Relaxed structures: Al0.125Ga0.875Sb/Al0.25Ga0.75Sb on In0.0625Al0.9375Sb(001)

Each layer is strained to the substrate's lattice, and an alloy is one quasirandom cell.

A superlattice of the two layers (Al11Ga37Sb48), relaxed in r2SCAN:
96
Lattice="8.7497 0 0 0 8.7497 0 0 0 36.3735" pbc="T T T"
Ga 4.378 4.378 0.761
Ga 8.748 4.377 0.756
Ga 4.377 8.747 0.758
Al 8.746 8.746 0.757
Sb 2.195 0 2.277
Sb 2.187 4.375 2.272
Sb 6.563 4.383 2.272
Sb 6.554 8.741 2.277
Ga 2.19 2.189 3.791
Al 6.559 2.188 3.789
Ga 2.19 6.561 3.789
Ga 6.56 6.56 3.791
Sb 0.008 2.187 5.305
Sb 4.367 2.19 5.309
Sb 0.001 6.563 5.3
Sb 4.374 6.56 5.303
Ga 0.003 4.376 6.814
Ga 4.371 4.376 6.815
Ga 0.003 8.748 6.815
Ga 4.372 8.748 6.815
Sb 6.562 0 8.324
Sb 2.19 4.377 8.324
Sb 6.56 4.375 8.32
Sb 2.187 8.748 8.327
Ga 2.189 2.19 9.833
Ga 6.561 2.19 9.833
Ga 2.189 6.56 9.832
Ga 6.561 6.56 9.832
Sb 0 2.195 11.345
Sb 4.374 2.187 11.35
Sb 0.003 6.554 11.341
Sb 4.372 6.563 11.346
Ga 0.001 4.378 12.86
Ga 4.373 4.378 12.858
Al 0.001 8.747 12.862
Ga 4.373 8.747 12.862
Sb 2.196 0 14.386
Sb 2.19 4.375 14.375
Sb 6.56 4.383 14.366
Sb 6.554 8.741 14.377
Ga 2.192 2.192 15.895
Al 6.558 2.191 15.889
Ga 2.192 6.558 15.893
Ga 6.558 6.557 15.889
Sb 0.005 2.196 17.406
Sb 4.37 2.191 17.417
Sb 4.377 6.559 17.411
Sb 8.747 6.554 17.4
Al -0.001 -0.001 18.924
Ga 4.377 4.377 18.928
Ga 8.747 4.377 18.923
Ga 4.378 8.748 18.925
Sb 6.555 0.001 20.45
Sb 2.187 4.377 20.436
Sb 6.563 4.375 20.445
Sb 2.195 8.747 20.441
Al 2.19 2.188 21.961
Ga 6.56 2.189 21.965
Al 2.19 6.561 21.963
Ga 6.56 6.561 21.962
Sb 4.382 2.19 23.486
Sb 8.742 2.187 23.483
Sb 4.386 6.56 23.483
Sb 8.739 6.563 23.479
Ga 4.383 4.378 24.996
Ga 8.742 4.378 24.996
Ga 4.383 8.747 24.997
Ga 8.742 8.747 24.996
Sb 6.563 0 26.516
Sb 2.19 4.383 26.499
Sb 6.56 4.375 26.513
Sb 2.187 8.742 26.503
Al 2.188 2.19 28.023
Ga 6.561 2.19 28.023
Ga 2.189 6.56 28.02
Ga 6.561 6.56 28.022
Sb 4.386 2.187 29.545
Sb 8.739 2.195 29.54
Sb 4.378 6.562 29.538
Sb 8.747 6.555 29.533
Al 8.744 -0.001 31.058
Ga 4.382 4.376 31.053
Ga 8.743 4.377 31.055
Ga 4.383 8.748 31.056
Sb 2.196 0.001 32.568
Sb 2.19 4.374 32.558
Sb 6.56 4.377 32.578
Sb 6.554 8.747 32.589
Al 2.192 2.192 34.089
Ga 6.558 2.192 34.098
Al 2.192 6.558 34.085
Ga 6.558 6.557 34.1
Sb 4.381 2.191 35.621
Sb 8.743 2.195 35.611
Sb 4.378 6.559 35.618
Sb 8.747 6.554 35.607
